Relaxed point defects in AlMg4Ag2In2LiS10 (C2)

Each is one defect in a periodic cell, named by the atoms that it adds and removes. Nearby atoms may have rearranged, and its site needn't be the most stable one. Unless it was free, the lattice is the bulk crystal's, which may come from another functional.

In in place of one Li atom (Ag6Al3In7Li2Mg12S30, charge +1, atomic moments summing to 0.7 μB), relaxed in r2SCAN:
60
Lattice="6.2644 8.6255 -0.0193 6.2644 -8.6255 -0.0193 -0.3391 0 -12.6619" pbc="T T T"
S 7.729 -4.123 -12.192
S 7.733 1.638 -12.163
S 1.458 -1.259 -12.133
Mg 9.724 -2.859 -11.501
Mg 3.435 0.056 -11.482
Mg 9.713 2.911 -11.464
S 5.316 -1.487 -10.985
S 5.318 -7.284 -10.95
S 5.324 4.221 -10.942
Ag 7.292 -5.768 -10.297
Ag 7.26 0.054 -10.216
Ag 7.257 5.783 -10.19
S 9.152 -1.522 -9.566
S 2.897 1.352 -9.503
S 9.176 4.239 -9.513
In 11.071 -0.118 -8.963
In 4.751 -2.849 -8.937
In 4.794 2.815 -8.883
S 6.726 -4.193 -8.37
S 6.66 1.435 -8.21
S 6.682 7.192 -8.181
Mg 8.597 -2.833 -7.601
Mg 2.301 -0.055 -7.611
Mg 8.446 2.901 -7.611
S 10.303 1.357 -7.085
S 4.208 -1.434 -7.007
S 4.179 4.325 -7.02
In 6.114 -5.759 -6.376
Li 6.095 0.007 -6.355
Li 6.089 5.729 -6.349
S 7.983 -1.431 -5.7
S 8.001 4.329 -5.686
S 1.893 1.34 -5.602
Mg 3.596 -2.845 -5.11
Mg 9.889 -0.054 -5.089
Mg 3.745 2.894 -5.094
S 5.533 1.431 -4.496
S 5.504 7.19 -4.514
S 5.466 -4.226 -4.367
In 7.434 -2.866 -3.787
In 7.396 2.816 -3.823
In 1.124 -0.135 -3.73
S 9.292 1.354 -3.201
S 3.016 4.238 -3.197
S 3.047 -1.538 -3.137
Ag 4.931 0.049 -2.491
Ag 4.93 5.782 -2.504
Ag 4.91 -5.777 -2.416
S 6.88 -7.286 -1.754
S 6.867 4.224 -1.764
S 6.877 -1.494 -1.743
Mg 2.47 -2.863 -1.198
Mg 8.752 0.053 -1.229
Mg 2.48 2.914 -1.243
S 10.73 -1.256 -0.567
S 4.467 -4.131 -0.519
S 4.458 1.638 -0.546
Al 6.266 -2.873 -0.03
Al 6.265 2.875 -0.023
Al 6.265 8.608 -0.021

In in place of one Ag atom (Ag5Al3In7Li3Mg12S30, charge +2), relaxed in r2SCAN:
60
Lattice="6.2644 8.6255 -0.0193 6.2644 -8.6255 -0.0193 -0.3391 0 -12.6619" pbc="T T T"
S 7.749 -4.137 -12.162
S 1.456 -1.273 -12.151
S 7.732 1.564 -12.124
Mg 9.735 -2.861 -11.53
Mg 3.388 0.052 -11.493
Mg 9.798 2.959 -11.475
S 5.323 -7.279 -10.957
S 5.358 -1.504 -10.914
S 5.328 4.219 -10.925
Ag 7.262 -5.733 -10.217
In 7.232 0.038 -10.175
Ag 7.264 5.812 -10.203
S 9.131 -1.448 -9.541
S 2.872 1.31 -9.505
S 9.151 4.241 -9.535
In 11.138 0.048 -8.858
In 4.669 2.849 -8.904
In 4.774 -2.999 -8.752
S 6.706 -4.324 -8.218
S 6.648 1.428 -8.241
S 6.637 7.177 -8.207
Mg 8.558 2.908 -7.573
Mg 8.511 -2.902 -7.534
Mg 2.228 -0.034 -7.545
S 4.168 -1.416 -6.999
S 10.423 1.473 -7.012
S 4.192 4.331 -7.033
Li 6.1 -5.751 -6.327
Li 6.085 -0.069 -6.286
Li 6.085 5.76 -6.316
S 8.024 -1.407 -5.688
S 1.73 1.457 -5.681
S 7.988 4.338 -5.7
Mg 3.644 -2.883 -5.084
Mg 9.939 -0.004 -5.094
Mg 3.635 2.864 -5.109
S 5.499 -4.293 -4.498
S 5.51 1.465 -4.546
S 5.503 7.193 -4.47
In 7.395 -2.945 -3.854
In 7.386 2.818 -3.852
In 1.116 -0.044 -3.823
S 3.018 -1.489 -3.188
S 9.309 1.414 -3.19
S 3.039 4.253 -3.189
Ag 4.934 0.045 -2.561
Ag 4.959 -5.675 -2.476
Ag 4.965 5.755 -2.482
S 6.867 -7.27 -1.759
S 6.877 -1.509 -1.783
S 6.911 4.174 -1.725
Mg 2.472 -2.817 -1.261
Mg 8.784 -0.011 -1.346
Mg 2.47 2.911 -1.267
S 10.736 -1.256 -0.555
S 4.458 1.6 -0.559
S 4.476 -4.062 -0.511
Al 6.329 -2.88 -0.075
Al 0.014 -0.006 -0.023
Al 6.205 2.873 -0.022

In in place of one Ag atom (Ag5Al3In7Li3Mg12S30, charge +1, atomic moments summing to 0.7 μB), relaxed in r2SCAN:
60
Lattice="6.2644 8.6255 -0.0193 6.2644 -8.6255 -0.0193 -0.3391 0 -12.6619" pbc="T T T"
S 7.722 -4.116 -12.159
S 1.431 -1.27 -12.154
S 7.759 1.7 -12.241
Mg 9.73 -2.855 -11.499
Mg 3.376 0.052 -11.479
Mg 9.777 2.96 -11.49
S 5.312 -7.287 -10.94
S 5.204 -1.585 -10.945
S 5.328 4.226 -10.941
Ag 7.252 -5.722 -10.216
In 7.293 0.004 -10.19
Ag 7.267 5.795 -10.196
S 2.895 1.356 -9.5
S 9.143 4.207 -9.522
S 9.289 -1.586 -9.445
In 11.164 -0.022 -8.85
In 4.737 2.855 -8.883
In 4.758 -2.989 -8.806
S 6.687 -4.313 -8.215
S 6.655 1.459 -8.177
S 6.732 7.187 -8.183
Mg 8.547 2.886 -7.564
Mg 8.527 -2.934 -7.516
Mg 2.294 -0.004 -7.547
S 4.2 -1.424 -7.001
S 10.445 1.461 -7.035
S 4.2 4.313 -6.989
Li 6.102 -5.755 -6.345
Li 6.088 -0.046 -6.283
Li 6.097 5.756 -6.334
S 8.01 -1.416 -5.685
S 1.741 1.463 -5.672
S 8.007 4.35 -5.697
Mg 3.657 -2.874 -5.089
Mg 9.929 -0.006 -5.135
Mg 3.653 2.854 -5.086
S 5.509 -4.294 -4.518
S 5.512 1.45 -4.499
S 5.501 7.206 -4.5
In 7.385 2.836 -3.853
In 7.383 -2.931 -3.835
In 1.118 -0.049 -3.825
S 3.023 -1.49 -3.183
S 9.292 1.392 -3.236
S 3.018 4.248 -3.178
Ag 4.956 -5.721 -2.529
Ag 4.93 0.043 -2.503
Ag 4.913 5.806 -2.502
S 6.867 -7.28 -1.76
S 6.869 -1.515 -1.758
S 6.85 4.245 -1.784
Mg 2.463 -2.828 -1.254
Mg 8.747 0.045 -1.324
Mg 2.459 2.919 -1.24
S 4.462 -4.121 -0.582
S 10.694 -1.237 -0.551
S 4.455 1.63 -0.537
Al 6.26 -2.89 -0.053
Al 12.513 -0.006 -0.053
Al 6.233 2.912 -0.055

In in place of one Mg atom (Ag6Al3In7Li3Mg11S30, charge -1), relaxed in r2SCAN:
60
Lattice="6.2644 8.6255 -0.0193 6.2644 -8.6255 -0.0193 -0.3391 0 -12.6619" pbc="T T T"
Al 5.994 -2.914 -12.596
S 7.776 -4.213 -12.178
S 7.7 1.742 -12.192
S 7.083 7.018 -12.152
In 3.486 -0.375 -11.89
Mg 9.712 -2.815 -11.501
Mg 9.709 2.946 -11.454
S 5.278 -7.266 -10.954
S 5.294 4.248 -10.893
S 5.76 -1.671 -10.736
Ag 7.351 -5.79 -10.18
Ag 7.456 0.198 -10.189
Ag 7.295 5.722 -9.978
S 2.973 1.225 -9.612
S 2.991 -4.371 -9.454
S 9.247 -1.515 -9.497
In 11.115 -0.034 -8.881
In 4.767 2.749 -8.917
In 4.954 -2.996 -8.794
S 6.711 1.482 -8.182
S 6.79 -4.433 -8.12
S 6.711 7.243 -8.102
Mg 8.584 -2.912 -7.592
Mg 2.354 -0.008 -7.607
Mg 8.548 2.897 -7.575
S 4.246 -1.444 -6.994
S 10.445 1.459 -7.016
S 4.214 4.288 -7.03
Li 6.127 0.006 -6.37
Li 6.101 -5.802 -6.28
Li 6.07 5.752 -6.331
S 8.003 -1.433 -5.705
S 1.764 1.426 -5.677
S 8.008 4.385 -5.709
Mg 3.657 -2.858 -5.088
Mg 9.892 0.003 -5.124
Mg 3.654 2.865 -5.124
S 5.47 -4.313 -4.465
S 5.523 1.465 -4.538
S 5.457 7.198 -4.478
In 7.36 2.891 -3.858
In 7.354 -2.918 -3.838
In 1.09 -0.068 -3.825
S 9.255 -4.369 -3.246
S 3.02 -1.465 -3.182
S 9.246 1.415 -3.229
Ag 4.926 0.105 -2.494
Ag 4.903 -5.697 -2.42
Ag 4.889 5.797 -2.439
S 6.937 4.336 -1.831
S 6.825 -7.326 -1.747
S 6.789 -1.559 -1.746
Mg 8.519 0.142 -1.306
Mg 2.435 2.91 -1.296
Mg 2.497 -2.699 -1.161
S 4.527 1.885 -0.715
S 10.418 -1.181 -0.631
S 4.465 -4.074 -0.475
Al 12.281 -0.051 -0.078
Al 6.273 3.053 -0.062

In in place of one Al atom (Ag6Al2In7Li3Mg12S30, charge -2), relaxed in r2SCAN:
60
Lattice="6.2644 8.6255 -0.0193 6.2644 -8.6255 -0.0193 -0.3391 0 -12.6619" pbc="T T T"
S 7.694 -4.317 -12.182
S 1.874 -1.451 -12.158
S 7.673 1.663 -12.111
Mg 3.646 -0.031 -11.542
Mg 9.558 -2.904 -11.395
Mg 9.622 2.956 -11.309
S 5.481 -1.622 -10.941
S 5.307 4.279 -10.935
S 5.084 -7.043 -10.408
Ag 7.326 0.026 -10.162
Ag 7.232 5.924 -10.236
Ag 7.26 -5.796 -10.135
S 3.013 1.338 -9.635
S 9.165 -1.549 -9.408
S 9.08 4.334 -9.392
In 4.846 -2.982 -8.877
In 4.835 2.835 -8.899
In 10.988 -0.016 -8.653
S 6.705 1.46 -8.182
S 6.651 7.195 -8.155
S 6.726 -4.317 -8.142
Mg 2.31 -0.053 -7.769
Mg 8.537 -2.887 -7.513
Mg 8.555 2.857 -7.524
S 4.215 -1.411 -7.067
S 4.218 4.334 -7.038
S 10.374 1.46 -6.744
Li 6.094 -5.789 -6.348
Li 6.093 0.005 -6.349
Li 6.096 5.742 -6.342
S 1.819 1.466 -5.966
S 7.978 4.331 -5.664
S 7.976 -1.409 -5.64
Mg 3.654 -2.882 -5.191
Mg 3.638 2.861 -5.18
Mg 9.881 -0.053 -4.937
S 5.467 -4.308 -4.557
S 5.486 1.464 -4.515
S 5.543 7.204 -4.533
In 1.21 -0.005 -4.051
In 7.35 -2.976 -3.828
In 7.359 2.836 -3.8
S 3.024 -1.547 -3.292
S 3.122 4.35 -3.32
S 9.18 1.336 -3.068
Ag 4.932 -5.805 -2.572
Ag 4.861 0.031 -2.538
Ag 4.971 5.928 -2.454
S 7.131 -7.01 -2.315
S 6.706 -1.623 -1.767
S 6.892 4.281 -1.764
Mg 2.593 2.973 -1.399
Mg 2.637 -2.892 -1.298
Mg 8.54 -0.034 -1.161
S 4.526 1.668 -0.587
S 4.498 -4.315 -0.522
S 10.3 -1.463 -0.536
In 6.255 -8.462 -0.044
Al 6.266 -3.03 -0.023
Al 6.271 2.951 -0.019

In in place of one Al atom (Ag6Al2In7Li3Mg12S30, charge -1, atomic moments summing to 0.6 μB), loosely relaxed in r2SCAN:
60
Lattice="6.2644 8.6255 -0.0193 6.2644 -8.6255 -0.0193 -0.3391 0 -12.6619" pbc="T T T"
S 7.716 -4.214 -12.178
S 1.704 -1.379 -12.128
S 7.7 1.647 -12.136
Mg 3.579 0.01 -11.49
Mg 9.635 -2.873 -11.42
Mg 9.667 2.936 -11.389
S 5.401 -1.585 -10.937
S 5.314 4.255 -10.939
S 5.225 -7.165 -10.697
Ag 7.281 -5.725 -10.152
Ag 7.282 0.028 -10.182
Ag 7.258 5.819 -10.185
S 2.963 1.353 -9.571
S 9.169 -1.52 -9.467
S 9.145 4.26 -9.443
In 4.833 -2.96 -8.854
In 4.824 2.83 -8.879
In 11.036 -0.023 -8.763
S 6.716 -4.313 -8.151
S 6.693 1.447 -8.187
S 6.676 7.197 -8.174
Mg 2.298 -0.027 -7.673
Mg 8.542 -2.88 -7.555
Mg 8.531 2.859 -7.543
S 4.2 -1.413 -7.032
S 4.207 4.339 -7.026
S 10.404 1.463 -6.88
Li 6.088 -5.777 -6.346
Li 6.092 -0.002 -6.349
Li 6.094 5.751 -6.345
S 1.78 1.472 -5.833
S 7.991 -1.41 -5.675
S 7.987 4.341 -5.68
Mg 3.657 2.859 -5.163
Mg 3.649 -2.876 -5.148
Mg 9.894 -0.027 -5.032
S 5.479 -4.302 -4.541
S 5.497 1.453 -4.511
S 5.518 7.204 -4.518
In 1.165 -0.016 -3.948
In 7.366 -2.953 -3.85
In 7.37 2.833 -3.826
S 3.048 4.262 -3.265
S 3.022 -1.519 -3.235
S 9.23 1.352 -3.134
Ag 4.919 -5.738 -2.555
Ag 4.912 0.029 -2.52
Ag 4.936 5.815 -2.514
S 6.979 -7.165 -2.009
S 6.795 -1.582 -1.769
S 6.882 4.255 -1.763
Mg 2.561 -2.873 -1.28
Mg 2.531 2.94 -1.316
Mg 8.618 0.011 -1.212
S 10.49 -1.379 -0.572
S 4.494 1.647 -0.566
S 4.479 -4.219 -0.529
In 6.266 -8.611 -0.023
Al 6.265 -2.953 -0.023
Al 6.266 2.918 -0.02

In in place of one Mg atom (Ag12Al6In13Li6Mg23S60, charge +1), relaxed in r2SCAN:
120
Lattice="-12.5289 5.7503 0.0385 0.3391 5.7503 12.6619 12.5289 11.5007 -0.0385" pbc="T T T"
Al -0.001 5.742 0.002
Al 6.266 8.616 -0.019
Al -0.002 11.485 0.01
S 1.811 4.495 0.509
S -4.454 7.367 0.538
S 1.806 10.244 0.514
S -4.46 13.118 0.533
S 8.075 13.117 0.502
S 1.807 15.996 0.518
Mg -2.475 2.923 1.222
Mg -8.722 5.758 1.217
Mg 3.79 5.794 1.21
Mg -2.466 8.658 1.234
Mg 3.794 11.522 1.208
Mg -2.474 14.401 1.22
S -0.593 1.353 1.731
S -0.599 7.094 1.741
S 5.662 9.966 1.722
S -0.608 12.841 1.745
S -6.856 4.217 1.754
S -6.87 9.97 1.753
Ag 1.352 14.374 2.433
Ag 1.317 2.943 2.474
Ag -4.908 5.778 2.498
Ag 1.342 8.654 2.481
Ag -4.919 11.531 2.497
Ag 7.602 11.52 2.46
S -3.01 4.23 3.185
S -9.268 7.136 3.182
S 3.25 7.113 3.16
S -3.021 9.98 3.184
S 3.236 12.853 3.168
S -3.014 15.722 3.183
In 5.165 14.269 3.739
In -1.119 5.699 3.816
In -7.325 8.619 3.849
In 5.147 8.566 3.802
In -1.125 11.432 3.826
In -1.177 17.24 3.787
S 0.766 4.325 4.483
S -5.497 7.187 4.498
S 0.763 10.067 4.476
S -5.499 12.942 4.493
S 7.041 12.943 4.469
S 0.728 15.803 4.454
Mg 2.602 5.76 5.087
Mg -3.642 8.613 5.116
Mg 2.609 11.47 5.102
Mg -3.66 14.355 5.121
Mg 8.88 14.379 5.077
In 2.612 17.231 5.095
S 10.797 12.953 5.639
S -1.736 7.195 5.674
S -8.012 10.09 5.691
S 4.53 10.076 5.652
S -1.735 12.956 5.669
S 4.559 15.793 5.658
Li 0.148 2.899 6.325
Li 0.169 8.622 6.332
Li 6.436 11.486 6.317
Li -6.056 5.772 6.376
Li -6.089 11.507 6.354
Li 0.167 14.339 6.363
S 2.083 7.209 6.991
S -4.185 10.078 7.007
S 2.08 12.944 6.993
S -4.184 15.823 7.011
S 8.348 15.824 6.978
S 2.081 18.715 7.021
Mg -2.264 5.739 7.574
Mg -8.483 8.65 7.605
Mg 4.001 8.616 7.551
Mg -2.27 11.493 7.572
Mg 3.983 14.321 7.596
Mg -2.285 17.238 7.578
S -0.419 4.317 8.193
S -6.682 7.198 8.215
S -0.428 10.07 8.182
S -6.689 12.944 8.211
S 5.853 12.943 8.163
S -0.426 15.823 8.173
In 1.457 5.706 8.838
In 7.731 14.319 8.835
In -4.789 8.573 8.864
In 1.453 11.432 8.852
In -4.805 14.313 8.866
In 1.443 17.156 8.909
S -2.903 7.11 9.499
S -9.181 9.986 9.518
S 3.362 9.99 9.475
S -2.903 12.865 9.497
S 3.369 15.736 9.488
S -2.903 18.608 9.503
Ag -0.998 8.657 10.182
Ag -7.266 11.531 10.206
Ag 5.267 11.526 10.165
Ag -0.999 14.403 10.186
Ag 5.276 17.279 10.173
Ag -1.009 20.156 10.186
S 0.945 7.095 10.925
S -5.319 9.97 10.941
S 0.944 12.842 10.925
S -5.322 15.715 10.946
S 7.21 15.718 10.906
S 0.941 18.599 10.932
Mg 2.813 8.665 11.42
Mg -3.448 11.539 11.445
Mg 2.812 14.398 11.442
Mg 9.074 17.287 11.407
Mg 2.82 20.159 11.428
Mg -3.455 17.281 11.451
S -1.463 10.248 12.141
S 4.804 13.119 12.124
S -1.464 15.996 12.145
S 11.062 15.998 12.11
S 4.799 18.871 12.134
S -7.735 13.123 12.175
Al 6.615 20.11 12.629
Al -5.917 14.36 12.679
Al 0.337 22.991 12.65

Mg in place of one Li atom (Ag12Al6In12Li5Mg25S60, charge +1), relaxed in r2SCAN:
120
Lattice="-12.5289 5.7503 0.0385 0.3391 5.7503 12.6619 12.5289 11.5007 -0.0385" pbc="T T T"
Al 6.263 8.615 -0.017
Al -0.005 11.488 0.012
Al 6.265 14.365 -0.019
S 1.806 4.495 0.525
S -4.457 7.365 0.536
S 1.807 10.248 0.509
S -4.459 13.122 0.536
S 8.07 13.118 0.498
S 1.81 15.997 0.523
Mg -2.477 2.909 1.214
Mg -8.725 5.786 1.249
Mg 3.802 5.787 1.206
Mg -2.477 8.667 1.228
Mg 3.794 11.534 1.217
Mg -2.474 14.407 1.233
S -0.6 1.346 1.728
S -0.597 7.098 1.742
S 5.659 9.966 1.722
S -0.605 12.847 1.744
S -6.865 4.215 1.762
S -6.863 9.968 1.754
Ag 1.362 2.878 2.455
Ag -4.93 5.778 2.501
Ag 1.345 8.668 2.48
Ag -4.92 11.53 2.501
Ag 7.592 11.528 2.457
Ag 1.339 14.399 2.484
S -3.015 4.22 3.182
S -9.269 7.115 3.206
S 3.247 7.113 3.155
S -3.014 9.984 3.184
S 3.245 12.862 3.166
S -3.023 15.745 3.188
In -1.163 5.725 3.796
In -7.361 8.571 3.827
In 5.148 8.572 3.802
In -1.121 11.442 3.825
In 5.144 14.311 3.797
In -1.101 17.166 3.773
S 0.768 4.335 4.46
S -5.492 7.193 4.502
S 0.763 10.07 4.477
S -5.503 12.944 4.493
S 7.029 12.938 4.463
S 0.772 15.825 4.49
Mg 2.65 5.765 5.088
Mg -3.655 8.624 5.111
Mg 2.605 11.49 5.092
Mg -3.659 14.355 5.113
Mg 8.836 14.383 5.07
Mg 2.641 17.218 5.063
S 4.518 10.078 5.649
S 10.795 12.956 5.632
S -1.733 7.202 5.676
S -8.004 10.072 5.684
S -1.743 12.953 5.672
S 4.536 15.824 5.657
Mg 0.172 2.887 6.33
Li 0.171 8.634 6.331
Li -6.089 11.498 6.348
Li 6.424 11.493 6.313
Li 0.167 14.36 6.329
Li -6.088 5.746 6.35
S 2.078 7.203 6.984
S -4.184 10.075 7.012
S 2.076 12.953 6.989
S -4.194 15.827 7.002
S 8.35 15.823 6.978
S 2.078 18.705 6.989
Mg 3.991 14.354 7.544
Mg -2.303 5.762 7.57
Mg -8.492 8.63 7.589
Mg 4.003 8.625 7.551
Mg -2.271 11.492 7.57
Mg -2.3 17.219 7.597
S -0.424 4.333 8.204
S -6.684 7.187 8.204
S -0.427 10.071 8.183
S -6.693 12.943 8.199
S 5.835 12.943 8.163
S -0.432 15.825 8.17
In 1.457 11.442 8.838
In 7.706 14.318 8.832
In 1.51 5.722 8.859
In -4.804 8.572 8.864
In -4.81 14.314 8.86
In 1.441 17.166 8.888
S -2.904 7.11 9.503
S -9.169 9.969 9.517
S 3.353 9.985 9.477
S -2.908 12.866 9.493
S 3.361 15.742 9.468
S -2.915 18.615 9.496
Ag -1.004 8.666 10.179
Ag -7.257 11.531 10.199
Ag 5.262 11.525 10.162
Ag -1.001 14.402 10.179
Ag 5.268 17.277 10.165
Ag -1.013 20.122 10.208
S 0.939 7.097 10.917
S -5.322 9.965 10.942
S 0.944 12.844 10.923
S -5.32 15.717 10.937
S 7.207 15.718 10.905
S 0.945 18.598 10.929
Mg 2.82 8.667 11.43
Mg -3.456 11.54 11.441
Mg 2.814 14.409 11.428
Mg 9.069 17.285 11.413
Mg 2.822 20.157 11.446
Mg -3.458 17.283 11.454
S -1.467 10.251 12.144
S 4.8 13.121 12.12
S -1.465 15.997 12.138
S 11.064 15.994 12.101
S 4.802 18.866 12.127
S -7.729 13.12 12.163
Al 0.341 11.491 12.658
Al -5.92 14.365 12.676
Al 0.346 22.982 12.652

Al in place of one Mg atom (Ag12Al7In12Li6Mg23S60, charge +1), relaxed in r2SCAN:
120
Lattice="-12.5289 5.7503 0.0385 0.3391 5.7503 12.6619 12.5289 11.5007 -0.0385" pbc="T T T"
Al 0.005 5.74 0.009
Al -6.269 8.604 0.032
Al 6.273 8.624 -0.009
S 1.811 4.484 0.531
S -4.455 7.371 0.538
S 1.811 10.254 0.507
S -4.454 13.125 0.548
S 8.072 13.123 0.51
S 1.799 15.989 0.512
Mg -2.472 2.928 1.22
Mg 3.792 5.793 1.217
Mg -2.463 8.668 1.227
Mg 3.8 11.529 1.212
Mg -2.464 14.419 1.228
Mg -8.758 5.763 1.272
S -0.578 1.364 1.72
S -0.595 7.101 1.742
S 5.685 9.986 1.732
S -0.587 12.861 1.733
S -6.864 4.237 1.752
S -6.891 9.945 1.784
Ag 1.343 2.916 2.516
Ag -4.907 5.784 2.503
Ag 1.346 8.662 2.476
Ag -4.936 11.526 2.503
Ag 7.632 11.537 2.498
Ag 1.348 14.412 2.478
S -3.005 4.238 3.183
S 3.26 7.129 3.159
S -3.02 9.987 3.18
S 3.225 12.857 3.17
S -2.947 15.758 3.203
S -9.304 7.04 3.327
In 5.123 14.316 3.74
In -1.114 5.706 3.818
In 5.159 8.578 3.806
In -1.121 11.442 3.811
In -1.096 17.273 3.807
In -7.354 8.589 3.88
S 0.779 4.341 4.484
S -5.498 7.184 4.507
S 0.758 10.069 4.472
S -5.481 12.962 4.495
S 7.004 12.991 4.475
S 0.894 15.944 4.491
Mg 2.61 5.78 5.088
Mg -3.644 8.62 5.116
Mg 2.606 11.469 5.102
Mg -3.64 14.379 5.119
Mg 8.875 14.391 5.075
Al 2.645 17.23 5.073
S 10.799 12.972 5.645
S 4.409 15.885 5.609
S -1.739 7.198 5.675
S -8.009 10.102 5.695
S 4.531 10.084 5.657
S -1.708 12.98 5.653
Li -12.338 8.628 6.339
Li 0.164 8.63 6.332
Li 6.428 11.507 6.313
Li 0.205 14.376 6.322
Li -6.104 5.772 6.373
Li -6.084 11.523 6.356
S 2.154 18.587 6.851
S 2.08 7.223 6.992
S -4.18 10.09 7.005
S 2.078 12.947 6.988
S -4.194 15.837 7.011
S 8.326 15.838 6.971
Mg -2.266 5.73 7.568
Mg -8.499 8.618 7.567
Mg 4.002 8.625 7.559
Mg -2.262 11.514 7.558
Mg 3.961 14.358 7.566
Mg -2.291 17.249 7.576
S 5.829 12.975 8.146
S -0.41 4.301 8.167
S -6.682 7.203 8.218
S -0.43 10.082 8.181
S -6.694 12.948 8.224
S -0.435 15.819 8.153
In 1.454 5.702 8.825
In 7.721 14.327 8.828
In 1.46 17.141 8.836
In -4.788 8.581 8.858
In 1.455 11.437 8.851
In -4.81 14.325 8.868
S -2.903 7.11 9.492
S -9.189 9.963 9.483
S 3.364 9.998 9.484
S -2.903 12.877 9.492
S 3.374 15.74 9.483
S -2.916 18.614 9.503
Ag -0.998 8.658 10.176
Ag -7.289 11.529 10.212
Ag 5.27 11.547 10.152
Ag -0.993 14.409 10.18
Ag 5.277 17.284 10.176
Ag -1.006 20.155 10.172
S 0.947 7.093 10.913
S -5.322 9.977 10.938
S 0.948 12.842 10.929
S 7.209 15.721 10.907
S 0.952 18.587 10.876
S -5.336 15.717 10.959
Mg 2.812 8.665 11.426
Mg -3.447 11.546 11.44
Mg 2.818 14.4 11.44
Mg 9.07 17.297 11.406
Mg 2.816 20.157 11.411
Mg -3.462 17.287 11.456
S -1.46 10.251 12.136
S 4.812 13.123 12.132
S -1.459 16.008 12.138
S 11.059 16.001 12.096
S 4.798 18.88 12.135
S -7.752 13.107 12.209
Al 0.337 5.74 12.64
Al 0.348 17.251 12.647
Al -5.917 8.619 12.67

Li in place of one Mg atom (Ag12Al6In12Li7Mg23S60, charge -1), relaxed in r2SCAN:
120
Lattice="-12.5289 5.7503 0.0385 0.3391 5.7503 12.6619 12.5289 11.5007 -0.0385" pbc="T T T"
Al -0.001 5.744 0.003
Al 6.263 8.62 -0.018
Al 6.261 14.378 0.014
Al 0.014 17.213 0.001
S 1.796 4.498 0.515
S -4.46 7.391 0.53
S 1.811 10.253 0.514
S -4.457 13.129 0.536
S 8.078 13.117 0.491
S 1.792 16.004 0.517
Mg -2.47 2.908 1.234
Li -8.743 5.787 1.234
Mg 3.794 5.768 1.215
Mg -2.483 8.667 1.228
Mg 3.793 11.56 1.218
Mg -2.466 14.422 1.232
S -0.61 1.343 1.729
S -6.868 4.231 1.744
S -0.608 7.106 1.737
S 5.659 9.974 1.719
S -0.603 12.848 1.739
S -6.864 9.977 1.765
Ag 1.37 2.887 2.494
Ag -4.954 5.774 2.485
Ag 1.342 8.66 2.48
Ag -4.93 11.527 2.499
Ag 7.608 11.54 2.467
Ag 1.354 14.445 2.465
S -3.017 4.244 3.18
S -9.284 7.094 3.168
S 3.249 7.111 3.163
S -3.012 9.992 3.186
S 3.251 12.873 3.17
S -3.009 15.743 3.187
In 5.164 14.362 3.744
In -1.124 5.7 3.82
In -7.436 8.529 3.821
In 5.142 8.573 3.8
In -1.115 11.451 3.815
In -1.101 17.206 3.808
S 0.763 4.337 4.473
S -5.502 7.21 4.489
S 0.77 10.08 4.48
S -5.495 12.959 4.492
S 7.017 12.954 4.464
S 0.762 15.827 4.495
Mg 2.628 17.266 5.047
Mg 2.621 5.735 5.097
Mg -3.67 8.62 5.109
Mg 2.619 11.505 5.085
Mg -3.651 14.376 5.111
Mg 8.868 14.365 5.061
S 10.787 12.959 5.629
S 4.525 15.828 5.641
S -1.745 7.215 5.671
S -7.994 10.081 5.684
S 4.52 10.076 5.658
S -1.743 12.954 5.674
Li 0.175 2.879 6.325
Li -6.098 5.755 6.334
Li 0.172 8.627 6.332
Li -6.092 11.498 6.341
Li 6.432 11.505 6.312
Li 0.168 14.38 6.339
S 2.079 7.202 6.993
S -4.183 10.08 7.016
S 2.08 12.954 6.994
S -4.183 15.833 7.011
S 8.348 15.832 6.968
S 2.084 18.704 6.984
Mg 3.997 14.376 7.532
Mg -2.266 5.745 7.568
Mg -8.534 8.625 7.579
Mg 3.993 8.612 7.56
Mg -2.275 11.495 7.576
Mg -2.269 17.248 7.564
S -0.419 4.329 8.185
S -6.689 7.2 8.198
S -0.428 10.078 8.186
S -6.684 12.947 8.194
S 5.834 12.953 8.17
S -0.426 15.832 8.194
In 1.465 11.44 8.846
In 7.722 14.324 8.818
In 1.464 17.208 8.84
In 1.47 5.696 8.86
In -4.815 8.578 8.877
In -4.813 14.327 8.868
S -2.912 7.114 9.492
S -9.162 9.987 9.512
S 3.351 9.979 9.489
S -2.914 12.865 9.502
S 3.354 15.733 9.472
S -2.909 18.616 9.494
Ag -0.998 8.653 10.186
Ag 5.261 11.524 10.163
Ag -7.275 11.566 10.235
Ag -1.006 14.409 10.185
Ag 5.255 17.287 10.161
Ag -0.997 20.156 10.183
S 0.937 7.096 10.924
S 0.941 12.848 10.923
S -5.31 15.73 10.938
S 7.202 15.719 10.901
S 0.954 18.601 10.924
S -5.324 9.969 10.95
Mg 2.811 14.416 11.427
Mg -3.454 17.293 11.448
Mg 9.071 17.292 11.406
Mg 2.845 8.626 11.457
Mg -3.471 11.544 11.46
Mg 2.813 20.207 11.464
S -1.472 10.255 12.146
S 4.795 13.123 12.132
S -1.465 16.007 12.147
S 11.041 15.999 12.1
S 4.8 18.872 12.122
S -7.725 13.126 12.182
Al -5.959 14.364 12.673
Al 0.344 17.253 12.659
